Relaxed surfaces of Nb5Ge3C (P63/mcm)

Miller indices refer to the conventional cell with roughly a = 7.7 Å, c = 5.3 Å. A slab's termination, or an adsorbate's site, needn't be the most stable one. Unless it was free, the lattice is the bulk crystal's, which may come from another functional.

A (0001) slab (8 C, 24 Ge and 40 Nb atoms), relaxed in r2SCAN+rVV10:
72
Lattice="7.5985 0 0 0 13.161 0 0 0 25.7309" pbc="T T F"
Nb 3.798 2.174 7.598
Nb 7.588 8.786 7.596
C 3.752 6.579 7.802
Ge 1.592 10.573 8.543
Ge 4.59 13.07 8.489
Ge 1.453 2.668 8.563
Ge 5.408 3.91 8.601
Ge 0.641 6.514 8.633
Ge 5.282 9.324 8.603
Nb 2.954 5.014 8.898
Nb 5.511 6.644 8.892
Nb 2.839 8.08 8.887
Nb 1.91 0.05 9.065
Nb 6.641 1.566 9.077
Nb 6.725 11.547 9.074
Nb 7.587 4.365 10.011
Nb 3.802 11.003 10.018
Nb 3.797 2.16 10.161
C 3.778 6.588 10.247
Nb 7.594 8.801 10.165
C 0.024 13.153 10.171
Ge 6.884 6.571 11.44
Nb 5.826 0.003 11.544
Nb 0.896 1.535 11.531
Ge 6.049 2.692 11.507
Ge 2.236 3.899 11.457
Nb 4.663 5.039 11.536
Nb 2.017 6.593 11.533
Nb 4.687 8.11 11.542
Ge 2.264 9.272 11.454
Ge 6.032 10.479 11.509
Nb 0.894 11.616 11.538
Ge 3.118 13.149 11.537
Nb 0 4.391 12.801
Nb 3.793 10.958 12.819
C 0.004 0.005 12.863
Nb 3.799 2.189 12.93
C 3.796 6.576 12.868
Nb 0.007 8.784 12.912
Nb 6.734 1.541 14.195
Ge 5.349 3.888 14.224
Nb 2.903 5.045 14.2
Ge 0.681 6.592 14.194
Nb 5.571 6.577 14.187
Nb 2.905 8.125 14.193
Ge 5.366 9.262 14.221
Nb 6.711 11.632 14.188
Nb 1.783 13.148 14.198
Ge 4.514 0.01 14.291
Ge 1.563 2.682 14.274
Ge 1.535 10.47 14.277
C 0.021 13.154 15.484
Nb 0.002 4.421 15.569
C 3.775 6.589 15.559
Nb 3.804 10.941 15.566
Nb 3.811 2.215 15.72
Nb 7.595 8.738 15.713
Nb 4.756 5.015 16.654
Nb 1.889 6.53 16.666
Nb 4.673 8.195 16.657
Nb 0.845 1.567 16.833
Nb 0.96 11.661 16.844
Nb 5.887 13.097 16.839
Ge 3.159 0.066 17.098
Ge 5.99 2.67 17.13
Ge 6.116 10.418 17.128
Ge 2.346 3.913 17.168
Ge 6.807 6.671 17.242
Ge 2.208 9.169 17.188
C 0.047 0.002 17.929
Nb 0.001 4.406 18.133
Nb 3.81 10.955 18.135

A (11-22) slab (10 C, 30 Ge and 50 Nb atoms), relaxed in r2SCAN+rVV10:
90
Lattice="9.3658 0 0 0 13.161 0 0 0 25.0469" pbc="T T F"
Ge 6.702 0 7.525
Ge 5.828 3.929 7.726
Ge 5.828 9.232 7.726
C 3.376 0 7.971
Nb 1.928 1.545 7.995
Ge 0.584 3.901 7.955
Ge 0.584 9.26 7.955
Nb 1.928 11.616 7.995
Nb 7.85 2.3 8.086
Nb 3.24 4.273 8.142
C 7.954 6.581 8.108
Nb 3.24 8.888 8.142
Nb 7.85 10.861 8.086
Nb 0.658 6.581 8.347
Nb 5.945 6.581 8.339
Ge 9.19 0 8.395
Nb 4.806 1.513 8.749
Nb 4.806 11.648 8.749
Ge 3.338 6.581 9.363
Nb 8.022 4.994 9.675
Nb 8.022 8.167 9.675
Nb 0.161 2.177 10.224
Ge 2.846 2.683 10.209
Ge 2.846 10.478 10.209
Nb 0.161 10.984 10.224
Nb 2.633 0 10.335
C 4.833 0 10.323
Nb 4.821 4.434 10.292
C 0.156 6.581 10.344
Nb 4.821 8.727 10.292
Nb 7.16 0 10.401
Ge 6.861 2.67 10.489
Ge 6.861 10.491 10.489
Nb 1.691 5.054 10.948
Nb 1.691 8.107 10.948
Ge 6.258 6.581 11.052
Ge 0.309 0 11.75
Nb 4.915 1.532 11.932
Nb 4.915 11.629 11.932
Ge 9.025 3.905 12.262
Ge 9.025 9.256 12.262
Nb 8.843 6.581 12.415
C 6.402 0 12.523
Nb 1.719 2.19 12.523
Nb 6.402 4.352 12.523
C 1.719 6.581 12.523
Nb 6.402 8.809 12.523
Nb 1.719 10.971 12.523
Nb 3.961 6.581 12.632
Ge 3.779 3.905 12.785
Ge 3.779 9.256 12.785
Nb 7.889 1.532 13.115
Nb 7.889 11.629 13.115
Ge 3.129 0 13.297
Ge 6.546 6.581 13.995
Nb 1.748 5.054 14.099
Nb 1.748 8.107 14.099
Nb 5.644 0 14.646
Ge 5.943 2.67 14.558
Ge 5.943 10.491 14.558
Nb 0.805 0 14.712
C 7.972 0 14.724
C 3.282 6.581 14.703
Nb 3.278 2.177 14.823
Ge 0.592 2.683 14.838
Nb 7.984 4.434 14.755
Nb 7.984 8.727 14.755
Ge 0.592 10.478 14.838
Nb 3.278 10.984 14.823
Nb 4.782 4.994 15.372
Nb 4.782 8.167 15.372
Ge 0.1 6.581 15.684
Nb 7.998 1.513 16.298
Nb 7.998 11.648 16.298
Ge 3.614 0 16.652
Nb 2.781 6.581 16.7
Nb 6.859 6.581 16.708
Nb 0.198 4.273 16.904
C 4.85 6.581 16.939
Nb 0.198 8.888 16.904
Nb 4.954 2.3 16.961
Nb 4.954 10.861 16.961
C 0.063 0 17.076
Nb 1.51 1.545 17.052
Ge 2.854 3.901 17.092
Ge 2.854 9.26 17.092
Nb 1.51 11.616 17.052
Ge 6.976 3.929 17.321
Ge 6.976 9.232 17.321
Ge 6.103 0 17.521

A (10-11) slab (6 C, 18 Ge and 30 Nb atoms), relaxed in r2SCAN+rVV10 with the first 20 atoms held:
54
Lattice="7.5985 0 0 3.7993 8.5606 0 0 0 26.8371" pbc="T T F"
Nb 2.926 0.482 11.029
Nb 7.599 1.881 11.646
Ge 6.058 4.077 11.599
Ge 4.517 7.88 11.996
Nb 9.344 7.88 11.996
Nb 3.799 5.318 12.347
Ge 2.258 3.122 12.394
C 3.799 0.195 13.049
Nb 6.726 6.718 12.963
Nb 4.672 2.233 13.134
Ge 9.139 5.828 13.703
Nb 7.599 3.632 13.75
Nb 2.053 1.07 14.101
Ge 6.881 1.07 14.101
Ge 5.34 4.873 14.498
Nb 3.799 7.069 14.452
Nb 8.472 8.469 15.068
C 3.799 1.946 15.153
Nb 2.926 3.984 15.238
Ge 6.058 7.579 15.808
Ge 6.085 0.562 7.281
Nb 3.761 7.032 7.545
Ge 4.552 4.472 7.708
Nb 4.016 1.873 8.119
Nb 9.458 4.636 8.232
Ge 6.075 8.336 8.153
C 7.588 5.313 8.711
Nb 6.662 3.346 9.009
Nb 8.489 7.347 8.988
Ge 1.551 2.263 9.283
Nb 7.575 0.153 9.544
Nb 5.879 6.138 9.801
Ge 3.125 6.203 9.984
Nb 3.793 3.567 10.234
Ge 5.329 1.374 10.316
Nb 8.522 4.948 10.913
C 7.6 6.97 10.946
Nb 7.579 5.365 15.879
Nb 5.575 2.746 16.175
Ge 8.313 2.779 16.183
Ge 9.844 6.588 16.51
Nb 7.538 0.26 16.604
Nb 2.884 1.53 17.169
C 3.802 3.653 17.16
Nb 4.726 5.745 17.362
Nb 7.665 7.147 17.944
Nb 9.566 4.476 18.07
Ge 5.266 0.85 18.401
Ge 6.931 4.57 18.524
Nb 7.698 1.964 18.621
Ge 5.38 8.301 18.814
Nb 4.575 3.464 19.003
Nb 10.561 7.187 19.015
C 3.55 5.261 19.346

A (10-12) slab (10 C, 30 Ge and 50 Nb atoms), relaxed in r2SCAN+rVV10:
90
Lattice="7.5985 0 0 0 14.2546 0 0 0 27.4185" pbc="T T F"
Ge 2.991 1.783 7.505
Nb 5.761 1.746 7.887
Nb 3.941 4.242 7.917
Nb 0.007 11.377 7.921
Ge 6.025 13.381 8.204
Ge 5.437 6.371 8.348
Nb 0.913 0.327 8.373
Ge 1.575 5.174 8.549
Nb 3.04 7.527 8.467
C 7.583 2.268 8.597
Ge 2.292 12.244 8.616
C 3.789 9.378 8.692
Nb 3.767 0.055 9.411
Nb 6.693 4.14 9.418
Nb 0.117 7.192 9.437
Nb 4.653 11.166 9.443
Ge 6.88 9.685 9.701
Nb 1.71 2.748 9.89
Ge 4.456 2.679 10.009
Nb 2.016 9.872 9.989
Nb 0.005 12.326 10.321
Nb 3.799 5.242 10.352
Nb 6.662 1.251 10.585
Nb 4.709 8.39 10.591
Ge 1.541 0.208 10.996
Ge 2.257 7.348 11.029
C 0.004 3.189 11.191
C 3.807 10.332 11.224
Ge 6.086 6.168 11.357
Ge 5.326 13.266 11.353
Nb 0.892 5.101 11.9
Nb 2.92 12.256 11.924
Nb 3.795 1.123 12.025
Nb 7.594 8.297 11.971
Nb 5.825 3.701 12.436
Ge 0.712 10.823 12.418
Ge 3.072 3.696 12.457
Nb 5.573 10.849 12.467
Nb 3.822 6.245 12.884
Nb 7.577 13.364 12.9
Nb 0.886 2.272 13.031
Nb 2.919 9.393 13.02
Ge 6.055 1.214 13.485
Ge 5.356 8.35 13.454
C 0 4.206 13.709
C 3.799 11.334 13.709
Ge 1.543 7.198 13.933
Ge 2.243 0.062 13.964
Nb 6.712 6.14 14.388
Nb 4.68 13.275 14.399
Nb 3.776 2.168 14.535
Nb 0.021 9.303 14.519
Nb 1.773 4.712 14.983
Ge 4.526 4.716 14.961
Nb 2.025 11.818 14.952
Ge 6.886 11.844 15.001
Nb 0.004 0.116 15.447
Nb 3.803 7.29 15.394
Nb 6.706 3.311 15.519
Nb 4.679 10.412 15.495
Ge 1.512 2.245 16.062
Ge 2.272 9.401 16.066
C 7.595 5.224 16.227
C 3.792 12.336 16.195
Ge 5.341 1.065 16.389
Ge 6.058 8.205 16.423
Nb 2.889 0.023 16.828
Nb 0.937 7.161 16.833
Nb 3.799 3.171 17.066
Nb 7.593 10.341 17.097
Ge 3.142 5.734 17.41
Nb 5.582 12.795 17.429
Nb 5.889 5.665 17.528
Ge 0.718 12.983 17.718
Nb 7.482 1.221 17.982
Nb 0.905 4.273 18.001
Nb 3.831 8.358 18.007
Nb 2.945 11.501 17.976
C 3.81 13.289 18.726
C 0.015 6.145 18.821
Ge 5.307 10.424 18.802
Ge 6.024 3.238 18.87
Nb 4.558 0.886 18.952
Nb 6.686 8.086 19.045
Ge 2.161 2.042 19.07
Ge 1.574 9.286 19.215
Nb 3.658 4.171 19.501
Nb 1.838 6.667 19.532
Nb 7.591 11.291 19.498
Ge 4.608 6.63 19.913

A (21-32) slab (12 C, 36 Ge and 60 Nb atoms), relaxed in r2SCAN+rVV10:
108
Lattice="9.3658 0 0 2.9637 15.8791 0 0 0 25.2119" pbc="T T F"
Ge 4.356 10.055 7.414
Ge 1.708 6.976 7.505
Nb 4.335 7.309 7.504
Ge 8.424 13.622 7.696
Nb 6.348 15.14 7.71
Ge 7.019 7.141 7.793
Nb 5.942 0.524 7.922
C 6.024 2.681 7.864
Nb 6.208 11.909 7.86
C 7.649 10.423 8.065
Ge 4.13 13.889 8.25
Nb 3.874 2.592 8.299
Nb 8.093 2.721 8.367
Ge 10.864 10.906 8.503
Nb 9.103 5.567 8.566
Nb 8.97 8.959 8.607
Nb 10.861 13.527 8.618
Nb 5.959 4.75 8.663
Ge 1.302 3.363 8.776
Ge 8.208 0.221 9.175
Nb 1.445 0.717 9.156
Nb 2.9 8.687 9.188
Nb 6.077 9.467 9.393
Nb 2.951 5.388 9.498
Ge 4.003 0.491 9.834
Nb 8.315 11.68 9.81
C 4.514 3.753 9.922
Nb 3.766 11.742 9.913
C 6.07 11.688 9.895
Ge 4.947 7.086 10.043
Nb 6.069 2.171 10.302
Ge 10.269 7.268 10.328
Nb 9.067 14.734 10.306
Nb 5.938 13.874 10.356
Ge 7.83 4.22 10.519
Nb 7.625 6.838 10.461
Nb 9.282 1.987 11.017
Nb 10.713 9.852 11.081
Ge 10.555 12.543 11.057
Nb 2.964 2.83 11.213
Ge 8.054 9.375 11.209
Nb 2.925 14.557 11.261
Ge 3.985 9.559 11.488
Nb 5.134 4.937 11.662
C 2.908 4.968 11.699
C 4.431 12.92 11.662
Ge 1.933 0.36 11.813
Nb 10.088 5.034 11.814
Nb 5.972 11.302 12.034
Ge 7.275 0.551 12.097
Nb 2.856 7.141 12.189
Ge 7.773 13.306 12.219
Nb 4.6 0.111 12.312
Nb 6.015 8.002 12.319
Nb 7.611 3.134 12.9
Nb 9.159 11.122 12.893
Ge 7.402 5.818 12.993
Nb 2.952 11.983 13.023
Ge 4.936 2.694 13.115
Nb 9.202 7.822 13.178
Ge 0.912 2.885 13.399
Nb 5.086 14.09 13.398
C 2.9 14.156 13.513
Nb 10.041 14.188 13.549
C 1.377 6.204 13.55
Ge 1.823 9.565 13.724
Nb 9.247 0.415 13.998
Nb 2.884 4.567 13.951
Ge 7.121 9.749 14.003
Nb 4.461 9.272 14.131
Nb 2.929 1.258 14.195
Ge 4.62 6.582 14.154
Ge 7.345 14.904 14.693
Nb 7.549 12.286 14.751
Nb 6.142 1.074 14.91
Nb 6.107 4.39 14.906
Nb 9.237 5.25 14.856
Ge 4.905 11.856 14.884
Ge 10.227 12.038 15.169
Nb 2.042 7.382 15.299
C 9.104 7.436 15.317
C 10.66 15.371 15.29
Ge 8.207 2.754 15.378
Nb 6.859 7.444 15.402
Nb 2.858 13.736 15.714
Nb 9.098 9.658 15.819
Ge 4.003 3.024 16.036
Nb 2.908 10.437 16.024
Nb 1.4 2.528 16.056
Ge 4.507 15.761 16.436
Nb 9.216 14.375 16.549
Nb 4.314 5.597 16.594
Nb 6.204 10.165 16.605
Nb 6.071 13.558 16.646
Ge 4.31 8.218 16.708
Nb 4.118 0.524 16.845
Nb 8.336 0.653 16.913
Ge 1.678 5.236 16.962
C 7.526 8.701 17.147
C 6.186 0.564 17.348
Nb 6.269 2.721 17.29
Nb 8.967 7.215 17.352
Ge 8.155 11.984 17.419
Nb 8.826 3.984 17.502
Ge 6.75 5.502 17.516
Nb 10.839 11.815 17.708
Ge 4.101 12.149 17.707
Ge 10.819 9.069 17.798
